Relaxed structures from a DFT study of interstitial Cr at the perfect screw dislocation in Si (Fd-3m)

They can include metastable forms and reference structures, such as a clean host or a free molecule. Learned potentials proposed many of the starting structures, and made any amorphous part.

The defect in the dipole's cell (CrSi576, charge +1, net moment 5 μB), relaxed in r2SCAN:
577
Lattice="20.3435 -18.8596 1.9249 19.8426 18.8596 -1.9245 0 0 15.3992" pbc="T T T"
Si 28.897 9.822 -0.962
Si 13.297 8.958 -0.662
Si 26.663 9.084 -0.743
Si 24.428 5.978 -0.576
Si 13.286 6.603 -0.616
Si 24.417 13.011 -0.577
Si 17.768 5.879 -0.465
Si 19.985 6.688 -0.466
Si 19.98 9.043 -0.493
Si 15.515 9.77 -0.536
Si 22.201 9.848 -0.544
Si 15.518 12.128 -0.49
Si 22.195 12.206 -0.482
Si 17.734 12.936 -0.429
Si 17.79 3.525 -0.34
Si 17.715 15.292 -0.296
Si 19.922 16.11 -0.285
Si 39.062 0.393 0.02
Si 19.855 18.461 -0.038
Si 5.599 0.443 0.079
Si 28.753 0.551 0.234
Si 13.501 -2.811 0.345
Si 5.49 2.787 0.357
Si 34.529 3.477 0.39
Si 26.523 -2.514 0.501
Si 32.307 2.661 0.509
Si 11.318 -3.7 0.636
Si 7.722 3.508 0.608
Si 11.31 -6.018 0.712
Si 7.717 5.882 0.708
Si 30.025 6.683 0.838
Si 30.029 9.04 0.915
Si 29.123 -8.983 0.998
Si 9.059 -6.68 1.039
Si 29.129 -6.569 1.004
Si 9.945 8.997 1.004
Si 9.936 6.637 1.058
Si 27.759 3.706 1.214
Si 27.774 6.022 1.153
Si 12.179 9.745 1.225
Si 25.551 9.854 1.233
Si 31.39 -5.918 1.261
Si 12.205 2.676 1.349
Si 25.549 12.218 1.299
Cr 28.691 -3.73 1.447
Si 31.336 -3.551 1.407
Si 6.765 -2.662 1.376
Si 25.526 2.93 1.438
Si 14.415 5.841 1.353
Si 16.636 6.646 1.438
Si 23.324 6.72 1.384
Si 16.634 9.002 1.403
Si 23.322 9.075 1.366
Si 18.854 9.809 1.435
Si 14.408 12.914 1.429
Si 4.548 -3.485 1.501
Si 14.426 3.484 1.486
Si 21.105 5.916 1.466
Si 18.847 12.164 1.488
Si 21.063 12.971 1.468
Si 33.568 -2.768 1.613
Si 10.284 -0.549 1.598
Si 18.911 2.745 1.617
Si 21.121 3.562 1.58
Si 21.034 15.325 1.612
Si 25.402 0.619 1.673
Si 33.463 -0.426 1.848
Si 23.287 -0.342 1.822
Si 16.772 -0.426 1.935
Si 2.201 0.42 1.908
Si 12.404 0.352 1.876
Si 18.975 0.395 1.87
Si 35.7 0.371 1.931
Si 6.677 -0.338 2.026
Si 21.137 -3.537 2.121
Si 23.293 -2.706 2.084
Si 19.162 -16.114 2.184
Si 21.374 -15.299 2.202
Si 16.82 -2.779 2.161
Si 21.354 -12.943 2.331
Si 19.078 -6.701 2.324
Si 21.289 -5.884 2.328
Si 14.613 -3.586 2.278
Si 35.66 2.716 2.269
Si 4.365 3.574 2.283
Si 16.886 -12.215 2.37
Si 23.573 -12.139 2.408
Si 16.875 -9.858 2.418
Si 23.574 -9.778 2.439
Si 19.096 -9.055 2.374
Si 14.633 -5.939 2.412
Si 14.662 -13.019 2.461
Si 25.813 -6.617 2.531
Si 10.153 -2.772 2.505
Si 12.421 -9.083 2.618
Si 25.8 -8.978 2.587
Si 12.42 -6.736 2.625
Si 31.165 3.49 2.55
Si 28.821 0.558 2.748
Si 8.815 2.869 2.656
Si 31.161 5.855 2.688
Si 8.711 0.563 2.93
Si 28.899 9.834 2.896
Si 7.938 -5.864 3.032
Si 28.042 -5.892 3.03
Si 26.581 -2.5 3.005
Si 28.919 2.864 3.047
Si 11.066 5.843 3.059
Si 26.669 6.724 3.141
Si 26.668 9.08 3.137
Si 32.544 -6.765 3.175
Si 7.947 -3.496 3.152
Si 11.064 3.479 3.183
Si 13.291 6.626 3.242
Si 13.293 8.986 3.197
Si 24.44 5.956 3.312
Si 15.515 9.78 3.316
Si 22.195 9.844 3.308
Si 24.412 13.002 3.264
Si 26.688 -0.205 3.431
Si 24.451 3.605 3.416
Si 17.758 5.874 3.384
Si 19.977 6.683 3.385
Si 19.974 9.039 3.357
Si 15.517 12.136 3.366
Si 22.191 12.201 3.366
Si 17.731 12.945 3.425
Si 34.747 -3.588 3.493
Si 30.391 -2.8 3.516
Si 3.398 -2.716 3.483
Si 15.562 2.7 3.466
Si 22.242 2.787 3.522
Si 17.777 3.518 3.508
Si 36.952 -2.775 3.568
Si 17.707 15.301 3.564
Si 19.915 16.114 3.572
Si 3.243 -0.376 3.822
Si 20.091 -0.391 3.819
Si 36.883 -0.421 3.8
Si 15.6 0.358 3.814
Si 22.279 0.436 3.764
Si 39.09 0.393 3.841
Si 19.836 18.464 3.837
Si 24.587 -3.47 3.921
Si 13.376 -0.457 3.924
Si 5.407 0.436 3.898
Si 32.491 0.368 3.898
Si 22.498 -16.091 4.1
Si 18.037 -15.336 4.141
Si 28.261 -3.687 4.058
Si 17.932 -3.563 4.108
Si 20.134 -2.742 4.064
Si 17.972 -5.917 4.244
Si 13.486 -2.801 4.198
Si 30.367 -0.528 4.198
Si 5.475 2.794 4.209
Si 18.014 -12.979 4.274
Si 24.692 -12.932 4.334
Si 20.235 -12.171 4.264
Si 20.228 -9.812 4.3
Si 22.451 -9.003 4.343
Si 15.756 -6.721 4.325
Si 22.441 -6.641 4.281
Si 34.528 3.499 4.256
Si 13.547 -12.235 4.432
Si 15.762 -9.077 4.36
Si 24.666 -5.817 4.366
Si 32.305 2.696 4.396
Si 26.915 -12.159 4.512
Si 13.544 -9.882 4.497
Si 26.927 -9.806 4.533
Si 11.268 -5.898 4.55
Si 11.257 -3.524 4.452
Si 7.659 3.681 4.498
Si 7.676 5.999 4.58
Si 30.028 6.653 4.68
Si 29.187 -9.164 4.844
Si 30.025 9.017 4.759
Si 29.242 -6.847 4.863
Si 9.054 -6.663 4.899
Si 9.938 6.622 4.934
Si 9.965 8.964 4.903
Si 27.813 5.882 5.013
Si 31.465 -6.056 5.108
Si 27.83 3.502 5.095
Si 12.186 9.746 5.115
Si 25.535 9.877 5.081
Si 6.772 -2.695 5.197
Si 12.212 2.649 5.229
Si 14.413 5.83 5.204
Si 23.315 6.723 5.239
Si 23.315 9.078 5.219
Si 25.534 12.23 5.153
Si 31.622 -3.739 5.261
Si 4.551 -3.501 5.339
Si 25.608 2.748 5.302
Si 14.432 3.468 5.34
Si 21.098 5.916 5.316
Si 16.634 6.643 5.29
Si 16.633 9.002 5.254
Si 18.853 9.81 5.285
Si 18.85 12.167 5.339
Si 14.418 12.908 5.302
Si 21.068 12.977 5.318
Si 21.116 3.561 5.428
Si 33.739 -2.8 5.469
Si 25.713 0.379 5.53
Si 8.689 0.531 5.45
Si 18.904 2.745 5.462
Si 21.041 15.333 5.462
Si 6.571 -0.372 5.732
Si 16.774 -0.43 5.738
Si 23.471 -0.364 5.673
Si 33.683 -0.437 5.722
Si 18.962 0.393 5.695
Si 2.2 0.419 5.807
Si 35.845 0.378 5.786
Si 23.602 -2.704 5.932
Si 12.296 0.324 5.87
Si 19.172 -16.116 6.026
Si 21.384 -15.308 6.046
Si 21.351 -3.522 5.971
Si 16.813 -2.78 6.007
Si 14.606 -3.59 6.126
Si 35.688 2.717 6.112
Si 4.361 3.575 6.139
Si 21.36 -12.952 6.177
Si 16.893 -12.202 6.223
Si 19.109 -9.04 6.225
Si 19.1 -6.683 6.175
Si 21.322 -5.873 6.179
Si 14.671 -13.004 6.322
Si 23.579 -12.151 6.254
Si 16.887 -9.845 6.27
Si 23.573 -9.794 6.281
Si 14.632 -5.944 6.253
Si 12.412 -9.086 6.44
Si 25.8 -9.013 6.421
Si 12.41 -6.729 6.427
Si 25.813 -6.649 6.353
Si 8.823 2.751 6.365
Si 31.137 3.487 6.435
Si 28.292 -3.763 6.489
Si 10.159 -2.882 6.497
Si 31.145 5.857 6.549
Si 28.091 -6.065 6.715
Si 30.388 -0.61 6.716
Si 28.895 9.816 6.737
Si 10.264 -0.578 6.777
Si 7.92 -5.859 6.891
Si 11.052 5.825 6.922
Si 26.662 6.723 6.936
Si 7.914 -3.495 7.031
Si 28.929 2.75 7.05
Si 11.033 3.463 7.019
Si 26.662 9.073 6.955
Si 32.551 -6.763 7.085
Si 30.416 -2.926 7.066
Si 24.451 5.912 7.129
Si 13.287 6.597 7.093
Si 13.302 8.95 7.053
Si 24.414 13.014 7.125
Si 24.469 3.546 7.226
Si 17.763 5.882 7.236
Si 19.981 6.69 7.236
Si 19.976 9.046 7.209
Si 15.517 9.768 7.174
Si 22.196 9.854 7.159
Si 15.523 12.125 7.227
Si 22.191 12.211 7.221
Si 3.415 -2.716 7.327
Si 15.577 2.709 7.324
Si 17.736 12.938 7.281
Si 34.786 -3.599 7.392
Si 22.248 2.766 7.353
Si 17.787 3.528 7.36
Si 17.724 15.292 7.434
Si 19.927 16.112 7.431
Si 36.972 -2.776 7.458
Si 20.085 -0.399 7.636
Si 26.701 -0.407 7.592
Si 32.415 0.323 7.597
Si 22.294 0.411 7.562
Si 3.372 -0.373 7.682
Si 13.564 -0.448 7.741
Si 36.885 -0.424 7.701
Si 15.728 0.368 7.652
Si 39.072 0.396 7.718
Si 19.855 18.464 7.666
Si 5.597 0.443 7.78
Si 17.967 -3.56 7.929
Si 20.193 -2.75 7.869
Si 22.492 -16.088 7.961
Si 18.054 -15.327 7.986
Si 24.685 -3.51 7.963
Si 13.492 -2.807 8.046
Si 28.793 0.529 7.976
Si 18.024 -12.974 8.121
Si 20.241 -12.171 8.109
Si 20.232 -9.816 8.148
Si 22.449 -6.657 8.126
Si 17.972 -5.914 8.088
Si 26.92 -2.736 8.088
Si 5.487 2.787 8.058
Si 34.536 3.478 8.093
Si 24.692 -12.929 8.194
Si 15.76 -9.075 8.209
Si 22.453 -9.013 8.189
Si 15.752 -6.719 8.173
Si 24.674 -5.86 8.222
Si 32.318 2.654 8.216
Si 13.534 -12.223 8.285
Si 13.531 -9.859 8.344
Si 11.312 -3.701 8.336
Si 7.718 3.508 8.31
Si 26.906 -12.133 8.411
Si 26.915 -9.783 8.409
Si 11.308 -6.019 8.413
Si 7.713 5.882 8.413
Si 30.022 6.674 8.537
Si 30.027 9.033 8.614
Si 29.168 -9.111 8.7
Si 29.198 -6.771 8.694
Si 9.057 -6.685 8.739
Si 9.94 8.986 8.749
Si 27.771 6.003 8.849
Si 9.932 6.629 8.79
Si 27.761 3.681 8.911
Si 12.174 9.743 8.936
Si 25.551 9.851 8.927
Si 31.399 -5.937 8.96
Si 25.548 12.215 8.996
Si 31.436 -3.563 9.102
Si 6.759 -2.662 9.077
Si 12.202 2.679 9.059
Si 14.415 5.84 9.06
Si 16.634 6.647 9.142
Si 23.33 6.704 9.065
Si 16.633 9.003 9.111
Si 23.325 9.064 9.055
Si 18.852 9.811 9.139
Si 14.395 12.91 9.142
Si 4.542 -3.483 9.203
Si 25.578 2.779 9.162
Si 14.424 3.484 9.189
Si 21.109 5.906 9.157
Si 18.846 12.166 9.197
Si 21.061 12.977 9.172
Si 33.641 -2.803 9.305
Si 10.281 -0.549 9.296
Si 18.915 2.739 9.307
Si 21.127 3.55 9.267
Si 21.034 15.329 9.325
Si 25.508 0.409 9.427
Si 33.494 -0.456 9.544
Si 23.335 -0.378 9.543
Si 16.776 -0.429 9.627
Si 2.201 0.422 9.61
Si 12.399 0.354 9.58
Si 18.981 0.388 9.555
Si 35.714 0.368 9.63
Si 6.675 -0.337 9.727
Si 21.293 -3.536 9.838
Si 16.831 -2.782 9.838
Si 23.512 -2.721 9.831
Si 19.167 -16.112 9.883
Si 21.377 -15.298 9.902
Si 21.354 -12.944 10.03
Si 19.095 -6.695 10.02
Si 21.314 -5.888 10.023
Si 14.618 -3.588 9.964
Si 35.666 2.712 9.97
Si 4.365 3.58 9.985
Si 16.891 -12.213 10.07
Si 23.572 -12.142 10.106
Si 16.883 -9.855 10.117
Si 23.57 -9.784 10.135
Si 19.105 -9.051 10.071
Si 14.635 -5.941 10.108
Si 14.667 -13.018 10.161
Si 25.798 -6.624 10.212
Si 10.146 -2.773 10.203
Si 12.419 -9.087 10.316
Si 25.79 -8.979 10.282
Si 12.42 -6.739 10.323
Si 28.058 -3.5 10.269
Si 31.16 3.487 10.252
Si 8.814 2.868 10.357
Si 31.158 5.852 10.388
Si 28.032 -5.866 10.479
Si 28.801 0.56 10.496
Si 8.71 0.562 10.629
Si 28.897 9.832 10.592
Si 7.937 -5.866 10.73
Si 7.943 -3.497 10.85
Si 28.909 2.869 10.759
Si 11.06 5.851 10.781
Si 26.666 6.721 10.832
Si 26.667 9.077 10.831
Si 32.53 -6.767 10.88
Si 11.06 3.482 10.899
Si 13.289 6.627 10.948
Si 13.286 8.988 10.904
Si 30.252 -2.789 10.99
Si 24.441 5.94 10.986
Si 15.51 9.781 11.025
Si 22.197 9.844 10.995
Si 24.415 13.001 10.961
Si 24.449 3.586 11.076
Si 17.761 5.87 11.08
Si 19.98 6.68 11.075
Si 19.978 9.035 11.052
Si 15.505 12.138 11.074
Si 22.194 12.2 11.061
Si 17.722 12.946 11.132
Si 34.724 -3.595 11.228
Si 3.399 -2.713 11.191
Si 15.563 2.697 11.162
Si 22.238 2.778 11.21
Si 17.778 3.514 11.198
Si 36.932 -2.78 11.297
Si 26.745 -0.325 11.335
Si 17.691 15.301 11.282
Si 19.904 16.114 11.285
Si 22.271 0.428 11.449
Si 3.243 -0.373 11.525
Si 20.084 -0.395 11.506
Si 36.88 -0.425 11.507
Si 15.598 0.355 11.505
Si 39.087 0.391 11.547
Si 19.834 18.465 11.542
Si 13.375 -0.462 11.62
Si 5.408 0.441 11.6
Si 32.5 0.359 11.578
Si 20.133 -2.749 11.717
Si 22.499 -16.088 11.802
Si 18.04 -15.337 11.841
Si 17.93 -3.569 11.777
Si 24.615 -3.483 11.849
Si 30.379 -0.554 11.845
Si 17.975 -5.921 11.937
Si 13.483 -2.805 11.884
Si 5.475 2.8 11.91
Si 18.014 -12.981 11.975
Si 24.691 -12.925 12.035
Si 20.234 -12.174 11.964
Si 20.225 -9.817 12.001
Si 22.447 -9.011 12.044
Si 15.758 -6.724 12.02
Si 22.438 -6.652 11.982
Si 26.819 -2.635 12.02
Si 34.525 3.493 11.953
Si 13.546 -12.237 12.131
Si 15.762 -9.08 12.057
Si 24.659 -5.841 12.081
Si 11.254 -3.525 12.144
Si 32.302 2.687 12.089
Si 26.913 -12.145 12.213
Si 13.544 -9.884 12.195
Si 26.911 -9.789 12.231
Si 11.267 -5.899 12.247
Si 7.661 3.688 12.197
Si 7.674 6.008 12.276
Si 30.025 6.66 12.377
Si 29.133 -9.03 12.521
Si 29.141 -6.662 12.493
Si 30.024 9.022 12.457
Si 9.053 -6.665 12.596
Si 9.916 6.69 12.629
Si 9.918 9.066 12.588
Si 27.807 5.899 12.712
Si 31.402 -6.032 12.782
Si 27.807 3.527 12.794
Si 12.164 9.771 12.807
Si 25.537 9.877 12.776
Si 25.536 12.229 12.85
Si 31.376 -3.718 12.887
Si 6.776 -2.694 12.896
Si 12.217 2.64 12.928
Si 14.417 5.826 12.902
Si 23.31 6.732 12.911
Si 23.315 9.082 12.904
Si 4.558 -3.502 13.039
Si 25.561 2.835 13.008
Si 14.435 3.464 13.04
Si 21.097 5.918 13.007
Si 16.638 6.638 12.988
Si 16.638 8.997 12.952
Si 18.858 9.806 12.982
Si 18.854 12.163 13.035
Si 14.383 12.92 12.998
Si 21.072 12.973 13.014
Si 33.569 -2.807 13.143
Si 8.691 0.531 13.149
Si 21.107 3.564 13.113
Si 25.63 0.501 13.238
Si 18.898 2.745 13.153
Si 21.049 15.33 13.158
Si 6.573 -0.371 13.43
Si 16.763 -0.432 13.429
Si 33.657 -0.446 13.42
Si 23.418 -0.348 13.381
Si 18.947 0.394 13.379
Si 2.199 0.42 13.51
Si 35.826 0.366 13.487
Si 12.3 0.317 13.571
Si 19.171 -16.118 13.729
Si 21.382 -15.308 13.748
Si 21.213 -3.53 13.677
Si 16.797 -2.783 13.678
Si 23.4 -2.698 13.657
Si 14.596 -3.595 13.809
Si 35.679 2.708 13.811
Si 4.363 3.581 13.841
Si 21.358 -12.952 13.879
Si 16.889 -12.207 13.923
Si 19.102 -9.048 13.925
Si 19.09 -6.693 13.877
Si 14.631 -5.948 13.948
Si 21.307 -5.881 13.879
Si 14.667 -13.009 14.021
Si 23.577 -12.148 13.957
Si 16.881 -9.851 13.97
Si 23.566 -9.791 13.987
Si 12.412 -9.086 14.138
Si 25.792 -9.007 14.129
Si 12.409 -6.73 14.124
Si 25.777 -6.643 14.063
Si 8.825 2.752 14.061
Si 31.127 3.492 14.126
Si 27.922 -3.455 14.205
Si 10.164 -2.883 14.196
Si 31.14 5.861 14.245
Si 27.984 -5.828 14.351
Si 30.353 -0.568 14.368
Si 10.266 -0.579 14.477
Si 7.922 -5.859 14.589
Si 11.05 5.837 14.595
Si 26.658 6.738 14.639
Si 7.919 -3.495 14.73
Si 30.206 -2.863 14.727
Si 28.91 2.777 14.74
Si 11.033 3.47 14.704
Si 32.51 -6.737 14.759
Si 24.417 3.641 14.91
Si 3.421 -2.717 15.025
Si 15.581 2.706 15.023
Si 34.678 -3.585 15.068
Si 22.22 2.795 15.051
Si 36.901 -2.776 15.152
Si 20.042 -0.387 15.331
Si 26.586 -0.236 15.276
Si 32.387 0.332 15.286
Si 22.24 0.443 15.255
Si 13.568 -0.454 15.44
Si 3.375 -0.374 15.381
Si 36.869 -0.425 15.403
Si 15.731 0.364 15.351
Si 17.889 -3.564 15.624
Si 24.436 -3.503 15.632
Si 20.076 -2.74 15.559
Si 22.494 -16.085 15.663
Si 18.046 -15.333 15.686
Si 18.018 -12.979 15.822
Si 20.236 -12.174 15.81
Si 22.433 -6.657 15.84
Si 17.958 -5.918 15.788
Si 24.695 -12.92 15.895
Si 20.225 -9.819 15.85
Si 15.754 -9.079 15.909
Si 22.445 -9.013 15.895
Si 15.743 -6.723 15.873
Si 24.655 -5.843 15.935
Si 13.53 -12.224 15.983
Si 13.527 -9.861 16.043
Si 26.913 -12.124 16.111
Si 26.91 -9.769 16.106
